Relaxed structures from a DFT study of interstitial H in amorphous In-Ga-Zn oxide (In:Ga:Zn = 1:1:2)

They can include metastable forms and reference structures, such as a clean host or a free molecule. Learned potentials proposed many of the starting structures, and made any amorphous part.

A periodic cell (Ga18HIn18O90Zn36, charge +1), relaxed in r2SCAN:
163
Lattice="12.7859 0 0 0 12.7859 0 0 0 12.7859" pbc="T T T"
O 12.254 4.55 -0.001
O 11.038 7.552 0.043
In 4.893 10.254 0.133
Ga 12.683 8.414 0.181
Zn 11.128 11.45 0.275
O 2.916 5.591 0.507
O 12.699 10.25 0.499
O 4.846 12.322 0.466
In 11.52 2.272 0.559
Zn 8.493 3.134 0.608
Zn 7.246 7.635 0.735
O 6.882 9.676 0.701
O 9.693 10.209 0.706
O 6.635 2.664 0.94
In 10.444 5.55 0.909
O 7.956 12.595 0.984
Zn 6.278 0.73 1.21
In 0.978 5.461 1.207
O 1.583 12.692 1.236
O 11.212 0.297 1.323
Ga 1.33 10.891 1.438
O 0.787 7.568 1.517
O 3.096 10.316 1.483
Ga 8.146 10.855 1.456
O 10.116 3.459 1.601
O 8.923 6.989 1.649
Zn 10.054 8.568 1.649
In 4.48 6.464 1.662
O 0.348 2.546 1.91
O 11.864 5.575 2.439
Zn 4.06 11.887 2.437
O 6.26 7.354 2.535
O 4.757 4.655 2.639
Zn 6.282 3.517 2.896
In 1.479 1.103 2.962
O 5.501 0.391 3.052
Ga 10.971 0.367 3.097
O 1.635 4.676 3.07
O 3.249 2.147 3.201
Zn 12.513 3.822 3.223
Zn 7.899 6.227 3.154
O 3.221 7.305 3.249
Zn 12.412 7.255 3.154
O 11.158 8.687 3.232
O 8.14 10.22 3.223
O 1.032 10.335 3.205
O 7.947 4.355 3.318
In 3.013 9.316 3.424
O 4.979 10.223 3.417
Zn 9.62 3.461 3.515
Ga 3.321 3.934 3.458
O 9.546 1.395 3.63
H 6.172 12.748 3.601
In 6.565 8.845 3.925
Ga 12.152 10.04 3.917
O 10.862 11.442 3.9
O 2.827 12.476 4.012
O 12.461 0.96 4.062
Zn 2.099 6.167 4.34
Ga 4.269 1.197 4.562
O 5.545 2.677 4.593
O 11.185 3.834 4.599
Ga 9.197 10.846 4.564
O 8.053 7.384 4.782
O 0.32 6.637 4.928
O 3.156 4.68 5.215
Ga 8.971 1.115 5.32
Zn 5.029 10.968 5.276
Zn 11.581 5.443 5.521
O 3.2 9.869 5.519
O 8.391 12.213 5.533
O 12.678 9.622 5.652
Zn 2.123 11.648 5.697
O 6.605 9.884 5.754
O 5.149 12.748 5.782
Ga 12.241 1.09 5.855
O 5.086 7.405 5.902
O 3.212 1.692 6.046
O 8.117 2.598 5.96
Zn 9.368 8.052 6.096
O 9.757 9.962 6.102
Ga 6.336 3.107 6.161
Zn 6.98 6.549 6.154
Zn 4.497 5.604 6.265
O 10.486 1.306 6.476
O 0.216 12.301 6.487
In 0.31 7.849 6.647
O 6.345 4.869 6.725
O 10.987 7.145 6.662
Ga 3.786 8.505 6.663
O 0.552 2.183 6.84
In 2.522 3.422 6.887
Zn 9.458 3.452 6.919
In 11.677 10.776 7.043
O 10.91 4.535 7.219
O 2.319 7.521 7.157
Zn 8.507 11.301 7.267
Ga 6.572 9.169 7.438
In 4.338 0.656 7.599
O 1.002 4.732 7.611
O 7.788 7.753 7.557
O 2.65 11.915 7.625
O 5.713 2.371 7.776
Zn 1.35 0.726 7.996
O 3.783 4.889 7.979
O 4.828 9.186 8.042
In 12.344 3.366 8.248
O 10.284 11.573 8.323
In 9.956 0.846 8.533
O 0.3 9.944 8.501
O 7.396 10.396 8.533
O 7.93 0.273 8.605
O 2.83 2.005 8.612
In 10.999 6.155 8.575
O 9.115 2.794 8.782
In 2.134 6.045 8.754
O 0.061 7.16 8.765
Ga 1.742 11.04 9.033
Zn 5.353 4.805 9.105
O 11.78 1.53 9.165
In 7.108 2.106 9.271
O 5.141 12.425 9.306
Zn 7.828 7.245 9.425
Zn 4.559 10.443 9.479
Ga 6.953 11.806 9.71
O 1.058 12.587 9.75
Ga 12.543 8.71 9.791
O 11.537 4.381 9.915
O 9.441 6.176 9.869
O 6.195 6.332 9.923
O 10.761 8.988 10.063
O 2.807 10.142 10.171
Zn 10.135 10.822 10.178
Ga 3.109 2.708 10.259
O 1.894 4.123 10.448
O 3.196 6.771 10.364
O 7.267 3.808 10.523
Ga 12.379 0.498 10.579
In 9.521 3.909 10.579
O 4.578 3.789 10.755
O 8.424 11.516 10.924
O 5.848 10.609 10.966
O 6.641 1.118 11.147
Zn 0.169 3.881 11.181
Zn 5.079 7.252 11.175
Zn 2.608 8.49 11.2
O 11.162 12.119 11.221
Zn 4.854 0.194 11.333
Zn 9.899 7.687 11.276
O 7.994 8.006 11.342
O 0.695 8.349 11.305
O 3.317 1.391 11.514
Zn 3.257 5.164 11.525
Zn 7.216 5.54 11.567
Zn 7.612 9.846 11.578
O 0.167 1.804 11.783
O 9.624 2.117 11.943
Zn 5.986 2.961 11.893
Zn 8.548 0.444 11.995
O 8.91 4.904 12.359
O 4.159 8.437 12.361
Zn 1.812 0.996 12.525
O 5.925 6.311 12.785

A periodic cell (Ga18HIn18O90Zn36, charge +1), relaxed in HSE06:
163
Lattice="12.7859 0 0 0 12.7859 0 0 0 12.7859" pbc="T T T"
O 12.286 4.577 0.014
O 5.928 6.32 0.012
O 11.041 7.554 0.028
In 4.894 10.255 0.146
Ga 12.687 8.412 0.161
Zn 11.148 11.439 0.281
O 2.928 5.611 0.517
O 12.72 10.24 0.504
O 4.851 12.305 0.493
In 11.515 2.243 0.574
Zn 8.505 3.145 0.6
Zn 7.244 7.643 0.746
O 6.884 9.683 0.694
O 9.703 10.209 0.717
O 6.648 2.648 0.938
In 10.465 5.552 0.895
O 7.959 12.585 0.978
Zn 6.288 0.715 1.238
In 0.993 5.482 1.208
O 11.216 0.284 1.34
O 1.587 12.675 1.256
Ga 8.157 10.852 1.449
O 0.78 7.567 1.498
O 3.101 10.302 1.498
Ga 1.339 10.874 1.46
O 10.138 3.462 1.585
O 8.93 6.987 1.634
Zn 10.069 8.561 1.644
In 4.492 6.44 1.686
O 0.326 2.52 1.925
O 11.858 5.589 2.432
Zn 4.059 11.886 2.448
O 6.254 7.364 2.542
O 4.741 4.638 2.651
Zn 6.28 3.512 2.898
In 1.472 1.095 2.965
O 5.499 0.389 3.067
Ga 10.989 0.363 3.112
O 1.63 4.679 3.057
Zn 12.416 7.26 3.144
O 3.224 2.145 3.221
Zn 12.494 3.835 3.201
Zn 7.913 6.238 3.152
O 3.216 7.303 3.24
O 11.169 8.694 3.229
O 8.144 10.239 3.223
O 1.038 10.309 3.219
O 7.947 4.362 3.275
In 3.031 9.304 3.428
O 4.982 10.212 3.417
Zn 9.612 3.457 3.495
Ga 3.301 3.928 3.466
O 9.565 1.388 3.632
H 6.162 12.761 3.63
In 6.585 8.865 3.908
Ga 12.154 10.038 3.929
O 10.87 11.44 3.909
O 2.821 12.482 4.016
O 12.473 0.951 4.081
Zn 2.093 6.161 4.336
Ga 4.259 1.201 4.57
O 5.55 2.66 4.592
O 11.167 3.853 4.585
Ga 9.202 10.857 4.566
O 8.051 7.404 4.772
O 0.317 6.641 4.931
O 3.133 4.669 5.22
Ga 8.986 1.121 5.318
Zn 5.028 10.961 5.272
Zn 11.562 5.45 5.514
O 3.2 9.86 5.513
O 8.403 12.225 5.531
O 12.649 9.611 5.668
O 6.596 9.873 5.744
Zn 2.132 11.645 5.699
O 5.127 12.744 5.778
Ga 12.253 1.085 5.871
O 8.139 2.609 5.939
O 5.055 7.395 5.909
O 3.222 1.709 6.063
Ga 6.357 3.105 6.144
Zn 6.951 6.588 6.142
Zn 9.358 8.063 6.104
O 9.754 9.973 6.103
Zn 4.509 5.574 6.244
O 10.496 1.309 6.477
O 0.21 12.292 6.486
O 6.352 4.872 6.641
In 0.288 7.844 6.64
O 10.971 7.128 6.661
Ga 3.779 8.504 6.667
O 0.551 2.178 6.866
In 2.534 3.424 6.912
Zn 9.472 3.454 6.925
In 11.676 10.784 7.048
O 10.936 4.527 7.229
O 2.295 7.544 7.162
Zn 8.519 11.311 7.269
Ga 6.564 9.189 7.435
In 4.357 0.671 7.59
O 7.767 7.769 7.555
O 2.647 11.925 7.623
O 1.028 4.708 7.663
O 5.748 2.371 7.762
Zn 1.386 0.736 7.997
O 3.787 4.9 7.977
O 4.824 9.192 8.036
In 12.35 3.365 8.265
O 10.29 11.594 8.314
In 9.958 0.863 8.521
O 0.282 9.958 8.505
O 7.376 10.424 8.519
O 7.948 0.297 8.61
O 2.864 2.007 8.621
In 11.001 6.142 8.572
In 2.148 6.07 8.728
O 0.042 7.167 8.745
O 9.112 2.807 8.782
Ga 1.723 11.053 9.02
O 11.753 1.55 9.191
Zn 5.297 4.809 9.165
In 7.116 2.119 9.268
O 5.152 12.434 9.267
Zn 7.822 7.229 9.415
Zn 4.555 10.473 9.46
Ga 6.957 11.837 9.699
O 1.04 12.598 9.735
Ga 12.531 8.713 9.78
O 11.531 4.373 9.923
O 9.446 6.177 9.851
O 6.197 6.313 9.939
O 10.759 8.997 10.061
O 2.8 10.152 10.133
Zn 10.138 10.836 10.169
Ga 3.111 2.672 10.286
O 3.18 6.746 10.36
O 1.893 4.061 10.498
Ga 12.368 0.499 10.577
O 7.28 3.784 10.554
In 9.525 3.898 10.583
O 4.57 3.763 10.778
O 8.42 11.515 10.908
O 5.822 10.679 10.975
O 6.639 1.099 11.119
Zn 0.153 3.862 11.2
Zn 5.08 7.242 11.189
Zn 2.609 8.5 11.157
O 11.177 12.106 11.226
Zn 4.868 0.15 11.339
Zn 9.886 7.7 11.265
O 7.982 8.024 11.314
O 0.692 8.358 11.286
O 3.318 1.341 11.517
Zn 3.217 5.144 11.534
Zn 7.224 5.538 11.577
Zn 7.573 9.858 11.557
O 0.152 1.78 11.805
O 9.628 2.114 11.941
Zn 5.991 2.927 11.896
Zn 8.536 0.441 11.989
O 8.937 4.911 12.348
O 4.163 8.48 12.306
Zn 1.806 0.974 12.534

A periodic cell (Ga18HIn18O90Zn36, charge +1), relaxed in r2SCAN:
163
Lattice="12.7859 0 0 0 12.7859 0 0 0 12.7859" pbc="T T T"
O 12.295 4.572 0.043
O 11.045 7.555 0.053
Ga 12.656 8.473 0.177
Zn 10.937 11.502 0.249
In 4.788 10.171 0.31
O 12.499 10.304 0.379
O 2.893 5.586 0.482
In 11.521 2.245 0.602
Zn 8.498 3.118 0.628
Zn 7.247 7.616 0.724
O 6.835 9.623 0.704
O 9.604 10.201 0.749
O 4.825 12.236 0.735
In 10.459 5.548 0.908
O 2.666 10.095 0.865
O 6.657 2.566 0.987
O 7.921 12.572 0.992
O 1.506 0.003 1.212
Ga 1.136 11.036 1.243
In 0.989 5.511 1.252
O 11.181 0.283 1.359
Ga 8.047 10.831 1.48
Zn 6.298 0.649 1.587
O 10.126 3.476 1.623
In 4.545 6.356 1.595
O 8.928 6.979 1.637
O 0.805 7.697 1.592
Zn 10.037 8.566 1.635
O 0.272 2.514 2.021
O 11.891 5.624 2.437
O 6.254 7.292 2.522
O 4.763 4.57 2.597
In 2.53 8.918 2.592
Zn 4.154 11.799 2.642
Zn 6.319 3.494 2.888
In 1.477 1.088 3.011
O 4.529 9.858 3.005
O 0.926 10.352 3.001
Ga 10.958 0.376 3.134
O 1.608 4.652 3.087
O 3.265 2.139 3.192
Zn 7.919 6.268 3.178
O 3.216 7.128 3.18
Zn 12.293 7.272 3.248
Zn 12.483 3.846 3.262
O 7.945 4.389 3.33
O 11.091 8.727 3.256
O 7.91 10.312 3.274
O 5.643 0.133 3.371
Ga 3.308 3.924 3.44
Zn 9.607 3.495 3.529
O 9.542 1.425 3.655
In 6.228 8.766 3.942
Ga 12.125 10.098 3.888
O 10.77 11.441 3.899
O 2.846 12.491 3.959
O 12.459 0.852 4.137
Zn 2.06 6.13 4.384
Ga 4.336 1.182 4.516
Ga 9.127 10.797 4.535
O 5.631 2.625 4.586
O 11.151 3.899 4.629
H 3.817 9.787 4.564
O 8.033 7.445 4.769
Zn 6.326 11.829 4.901
O 0.305 6.674 4.966
O 3.176 4.687 5.195
Ga 8.931 1.157 5.329
O 3.192 9.722 5.336
O 8.257 12.243 5.498
Zn 11.574 5.48 5.592
O 12.615 9.674 5.624
O 6.539 9.985 5.608
Zn 2.953 11.667 5.721
O 5.121 7.451 5.755
Ga 12.201 1.136 5.911
O 4.86 12.542 5.883
O 3.327 1.771 6.031
O 8.119 2.646 5.997
Zn 7.023 6.58 6.15
Zn 9.345 8.082 6.094
O 9.677 10.018 6.12
Ga 6.343 3.154 6.16
Zn 4.526 5.629 6.2
O 10.417 1.365 6.494
Ga 3.824 8.5 6.598
O 6.339 4.919 6.675
O 10.968 7.2 6.699
In 0.302 7.935 6.668
O 0.559 2.27 6.803
O 12.742 12.464 6.848
In 2.521 3.439 6.879
Zn 9.539 3.423 6.934
O 2.332 7.568 7.106
In 11.643 10.778 7.071
O 10.951 4.562 7.271
Ga 6.531 9.306 7.328
Zn 8.548 11.335 7.326
O 7.726 7.861 7.526
O 1.045 4.779 7.632
O 2.619 11.919 7.635
In 4.32 0.73 7.66
O 5.729 2.435 7.795
O 3.797 4.942 7.931
Zn 1.27 0.689 8.014
O 4.816 9.199 7.985
In 12.415 3.413 8.301
O 10.243 11.555 8.376
O 0.285 9.902 8.48
O 7.308 10.475 8.508
O 7.971 0.318 8.55
In 10.03 0.848 8.577
O 2.782 1.986 8.617
In 11 6.186 8.619
In 2.174 6.129 8.716
O 9.173 2.8 8.815
O 0.079 7.174 8.77
Ga 1.724 11.012 9.019
Zn 5.302 4.779 9.107
O 11.848 1.568 9.201
O 5.153 12.415 9.239
In 7.153 2.137 9.259
Zn 7.796 7.306 9.388
Zn 4.548 10.481 9.453
Ga 6.94 11.926 9.687
Ga 12.572 8.707 9.83
O 1.076 12.531 9.843
O 9.411 6.218 9.872
O 6.229 6.264 9.9
O 11.567 4.414 9.965
O 10.793 9.004 10.123
O 2.799 10.024 10.072
Zn 10.086 10.806 10.221
Ga 3.154 2.617 10.282
O 3.206 6.745 10.38
O 1.913 3.998 10.495
Ga 12.391 0.49 10.618
O 7.32 3.708 10.626
In 9.575 3.873 10.619
O 4.606 3.731 10.753
O 8.354 11.5 10.91
O 6.663 1.02 11.091
O 5.657 10.765 11.106
Zn 0.188 3.857 11.237
Zn 5.111 7.165 11.172
O 11.047 12.213 11.201
Zn 9.85 7.72 11.294
O 7.947 8.085 11.276
O 0.729 8.32 11.343
Zn 2.658 8.503 11.295
Zn 4.948 0.002 11.533
O 3.439 1.289 11.523
Zn 3.219 5.111 11.5
Zn 7.26 5.48 11.521
Zn 7.431 9.892 11.57
O 0.181 1.791 11.831
Zn 5.991 2.84 11.93
Zn 8.486 0.448 12.021
O 9.638 2.099 11.99
O 8.951 4.898 12.362
O 4.234 8.301 12.423
Zn 1.882 1.001 12.48
O 6.001 6.223 12.771

A periodic cell (Ga18HIn18O90Zn36, charge +1), relaxed in HSE06:
163
Lattice="12.7859 0 0 0 12.7859 0 0 0 12.7859" pbc="T T T"
O 12.376 4.777 0.002
O 11.076 7.599 0.072
In 4.857 10.287 0.068
Ga 12.702 8.474 0.182
Zn 11.014 11.445 0.257
O 12.633 10.304 0.402
O 2.948 5.627 0.508
O 4.864 12.305 0.466
In 11.463 2.154 0.595
Zn 8.501 3.169 0.658
O 6.824 9.664 0.688
Zn 7.247 7.656 0.77
O 9.614 10.204 0.754
In 10.512 5.567 0.88
O 6.658 2.57 0.979
O 7.908 12.576 1.017
O 1.438 0.019 1.228
In 1.043 5.587 1.261
O 2.935 10.371 1.263
O 11.151 0.235 1.377
Ga 1.205 11.036 1.353
Zn 6.225 0.611 1.512
Ga 8.058 10.841 1.491
O 10.187 3.494 1.584
O 8.947 6.976 1.629
O 0.878 7.747 1.595
Zn 10.047 8.566 1.647
In 4.582 6.31 1.662
O 0.24 2.491 1.968
O 11.915 5.665 2.425
O 4.771 4.534 2.645
O 6.266 7.28 2.55
Zn 4.048 11.64 2.631
In 2.612 8.931 2.75
Zn 6.323 3.43 2.888
In 1.447 1.1 3.015
Ga 10.955 0.349 3.149
O 1.615 4.633 3.058
O 0.933 10.306 3.072
O 3.231 2.12 3.193
Zn 12.463 3.861 3.178
O 7.964 4.355 3.217
Zn 7.948 6.242 3.168
O 3.21 7.085 3.19
Zn 12.329 7.298 3.242
O 5.523 0.019 3.269
O 11.107 8.73 3.262
O 7.932 10.297 3.272
Ga 3.295 3.894 3.445
O 4.556 9.81 3.36
Zn 9.62 3.475 3.498
O 9.549 1.413 3.641
Ga 12.118 10.086 3.939
O 10.775 11.433 3.937
In 6.252 8.698 4.024
O 2.793 12.484 3.972
O 12.446 0.869 4.135
Zn 2.046 6.082 4.391
Ga 4.296 1.107 4.483
O 5.661 2.495 4.548
O 11.159 3.907 4.582
Ga 9.116 10.793 4.55
H 3.837 9.766 4.659
O 8.037 7.388 4.788
Zn 6.275 11.76 4.835
O 0.311 6.67 4.966
O 3.159 4.649 5.202
Ga 8.924 1.146 5.305
O 3.144 9.684 5.413
O 8.233 12.246 5.472
Zn 11.554 5.468 5.566
O 6.627 9.959 5.633
O 12.586 9.636 5.67
Zn 2.926 11.634 5.726
O 5.112 7.425 5.798
Ga 12.188 1.114 5.912
O 8.126 2.645 5.947
O 4.846 12.501 5.866
O 3.343 1.757 6.027
Ga 6.334 3.082 6.121
Zn 9.341 8.081 6.104
O 9.684 10.014 6.124
Zn 4.526 5.584 6.201
Zn 7.019 6.546 6.185
O 10.402 1.341 6.482
O 6.326 4.856 6.577
Ga 3.799 8.46 6.636
O 10.963 7.16 6.686
In 0.297 7.897 6.67
O 0.547 2.243 6.808
O 12.752 12.435 6.813
In 2.525 3.409 6.881
Zn 9.505 3.413 6.944
O 2.311 7.526 7.149
In 11.644 10.776 7.094
O 10.943 4.531 7.254
Ga 6.54 9.28 7.338
Zn 8.532 11.346 7.301
O 7.727 7.833 7.538
In 4.33 0.711 7.643
O 1.04 4.729 7.639
O 2.628 11.933 7.647
O 5.761 2.352 7.75
O 3.803 4.921 7.944
Zn 1.29 0.694 7.977
O 4.822 9.182 7.979
In 12.388 3.386 8.286
O 10.236 11.573 8.358
O 0.283 9.926 8.512
O 7.315 10.475 8.476
O 7.944 0.305 8.597
In 9.977 0.852 8.554
O 2.802 2.011 8.604
In 11 6.148 8.593
In 2.155 6.066 8.725
O 9.128 2.798 8.812
O 0.05 7.168 8.762
Ga 1.706 11.053 9.028
O 11.78 1.566 9.187
Zn 5.252 4.865 9.198
In 7.124 2.139 9.267
O 5.123 12.457 9.312
Zn 7.824 7.302 9.405
Zn 4.55 10.477 9.407
Ga 6.932 11.854 9.711
Ga 12.548 8.704 9.817
O 1.061 12.587 9.805
O 11.529 4.378 9.944
O 9.439 6.221 9.857
O 6.219 6.336 9.933
O 10.786 9.023 10.12
O 2.805 10.117 10.094
Zn 10.116 10.848 10.211
Ga 3.102 2.698 10.257
O 3.211 6.74 10.345
O 1.88 4.085 10.469
Ga 12.377 0.518 10.592
O 7.297 3.774 10.595
In 9.54 3.865 10.616
O 4.575 3.769 10.771
O 5.822 10.608 10.92
O 8.388 11.523 10.925
O 6.645 1.105 11.095
Zn 2.634 8.491 11.146
Zn 0.151 3.903 11.244
Zn 5.107 7.25 11.208
O 11.126 12.176 11.226
Zn 9.902 7.707 11.291
O 7.999 8.03 11.324
O 0.719 8.329 11.319
Zn 4.862 0.202 11.385
O 3.313 1.403 11.519
Zn 3.203 5.147 11.524
Zn 7.279 5.559 11.545
Zn 7.566 9.858 11.579
O 0.115 1.839 11.814
Zn 6.008 2.906 11.932
Zn 8.43 0.461 12.043
O 9.61 2.103 11.995
O 4.158 8.456 12.337
O 8.972 4.915 12.356
Zn 1.807 1.074 12.534
O 5.972 6.297 12.784

A periodic cell (Ga18HIn18O90Zn36, charge +1), relaxed in r2SCAN:
163
Lattice="12.7859 0 0 0 12.7859 0 0 0 12.7859" pbc="T T T"
O 5.971 6.298 0.006
O 11.025 7.544 0.027
Ga 12.68 8.407 0.165
In 4.842 10.216 0.186
Zn 11.083 11.437 0.289
Zn 7.496 7.497 0.388
O 2.88 5.531 0.454
O 12.669 10.239 0.466
In 11.514 2.239 0.589
Zn 8.482 3.118 0.606
O 4.883 12.289 0.555
O 6.843 9.558 0.734
O 9.631 10.203 0.734
In 10.455 5.525 0.883
O 6.633 2.613 0.964
O 7.917 12.536 1.017
In 0.95 5.448 1.19
O 1.49 12.698 1.227
O 11.157 0.279 1.343
Ga 1.291 10.896 1.434
Zn 6.314 0.685 1.538
O 0.776 7.55 1.497
O 3.063 10.316 1.489
Ga 8.072 10.797 1.523
O 10.1 3.463 1.599
In 4.384 6.519 1.552
O 8.917 7.005 1.626
Zn 10.088 8.579 1.631
H 6.303 8.374 1.93
O 0.296 2.53 1.981
O 11.841 5.592 2.435
O 6.145 7.576 2.494
Zn 4.115 11.898 2.472
O 4.765 4.761 2.623
Zn 6.286 3.595 2.857
In 1.473 1.087 2.989
O 1.629 4.701 3.047
Ga 10.937 0.356 3.12
Zn 12.409 7.274 3.149
O 3.248 2.187 3.162
Zn 12.498 3.849 3.249
Zn 8.049 6.309 3.194
O 3.231 7.342 3.193
O 11.123 8.681 3.24
O 0.958 10.308 3.168
O 5.577 0.225 3.275
O 7.949 4.441 3.301
O 7.962 10.249 3.302
Ga 3.332 3.972 3.419
In 2.97 9.361 3.444
Zn 9.604 3.488 3.508
O 4.973 10.186 3.495
O 9.527 1.426 3.628
Ga 12.103 10.059 3.936
O 10.768 11.428 3.905
O 2.85 12.5 3.933
O 12.441 0.869 4.101
Zn 2.098 6.213 4.286
In 6.285 8.724 4.278
Ga 4.33 1.199 4.471
O 5.584 2.711 4.543
O 11.153 3.882 4.607
Ga 9.115 10.827 4.576
Zn 6.104 11.614 4.695
O 7.992 7.377 4.827
O 0.33 6.673 4.924
O 3.162 4.736 5.173
Ga 8.876 1.145 5.288
Zn 11.58 5.484 5.538
O 2.907 9.666 5.522
O 8.216 12.249 5.475
O 12.533 9.621 5.673
Zn 3.026 11.601 5.695
O 5.133 7.492 5.826
O 6.759 10.018 5.83
O 4.871 12.534 5.845
Ga 12.169 1.108 5.877
O 8.081 2.655 5.947
O 3.352 1.782 6.004
Ga 6.301 3.14 6.145
Zn 9.359 8.096 6.138
O 9.678 10.011 6.14
Zn 4.473 5.664 6.229
Zn 7.045 6.508 6.272
O 10.383 1.371 6.454
In 0.369 7.907 6.634
O 10.972 7.159 6.658
Ga 3.767 8.534 6.66
O 0.547 2.233 6.762
In 2.496 3.433 6.826
O 6.283 4.889 6.766
O 12.704 12.448 6.836
Zn 9.514 3.401 6.89
In 11.617 10.758 7.108
O 10.931 4.529 7.224
O 2.361 7.459 7.164
Zn 8.444 11.322 7.289
Ga 6.556 9.258 7.485
In 4.313 0.702 7.637
O 1.002 4.737 7.606
O 7.752 7.799 7.593
O 2.648 11.93 7.64
O 5.715 2.394 7.774
O 3.767 4.902 7.933
Zn 1.273 0.671 7.956
O 4.809 9.177 8.046
In 12.373 3.36 8.25
O 10.194 11.549 8.37
O 7.926 0.278 8.549
In 9.986 0.831 8.52
O 0.319 9.919 8.491
O 2.769 1.989 8.578
In 11.017 6.148 8.56
O 7.364 10.423 8.634
O 0.073 7.162 8.743
O 9.138 2.788 8.784
In 2.129 6.034 8.752
Zn 5.316 4.765 9.049
Ga 1.742 11.037 9.028
O 11.786 1.547 9.197
In 7.137 2.103 9.236
O 5.129 12.429 9.311
Zn 7.812 7.213 9.443
Zn 4.55 10.48 9.473
Ga 6.943 11.896 9.749
Ga 12.566 8.703 9.786
O 1.087 12.569 9.808
O 11.551 4.382 9.922
O 9.449 6.183 9.855
O 6.197 6.258 9.933
O 10.786 9.004 10.056
Ga 3.104 2.636 10.237
O 2.804 10.095 10.154
Zn 10.103 10.822 10.213
O 1.892 4.054 10.437
O 3.21 6.73 10.371
Ga 12.385 0.476 10.593
O 7.301 3.693 10.585
In 9.554 3.878 10.593
O 4.595 3.717 10.719
O 5.767 10.641 11.041
O 8.4 11.537 10.955
O 6.668 1.027 11.091
Zn 0.167 3.816 11.186
Zn 5.058 7.196 11.172
Zn 9.94 7.675 11.215
Zn 2.621 8.46 11.204
O 11.146 12.119 11.237
O 8.027 8.075 11.305
O 0.705 8.303 11.3
Zn 4.887 0.111 11.433
O 3.352 1.345 11.516
Zn 3.247 5.081 11.485
Zn 7.112 5.354 11.552
Zn 7.551 9.901 11.593
O 0.167 1.783 11.809
Zn 5.96 2.804 11.903
O 9.624 2.103 11.973
Zn 8.521 0.436 12.066
O 8.895 4.917 12.348
O 4.144 8.342 12.44
Zn 1.832 0.938 12.502
O 12.243 4.519 12.78
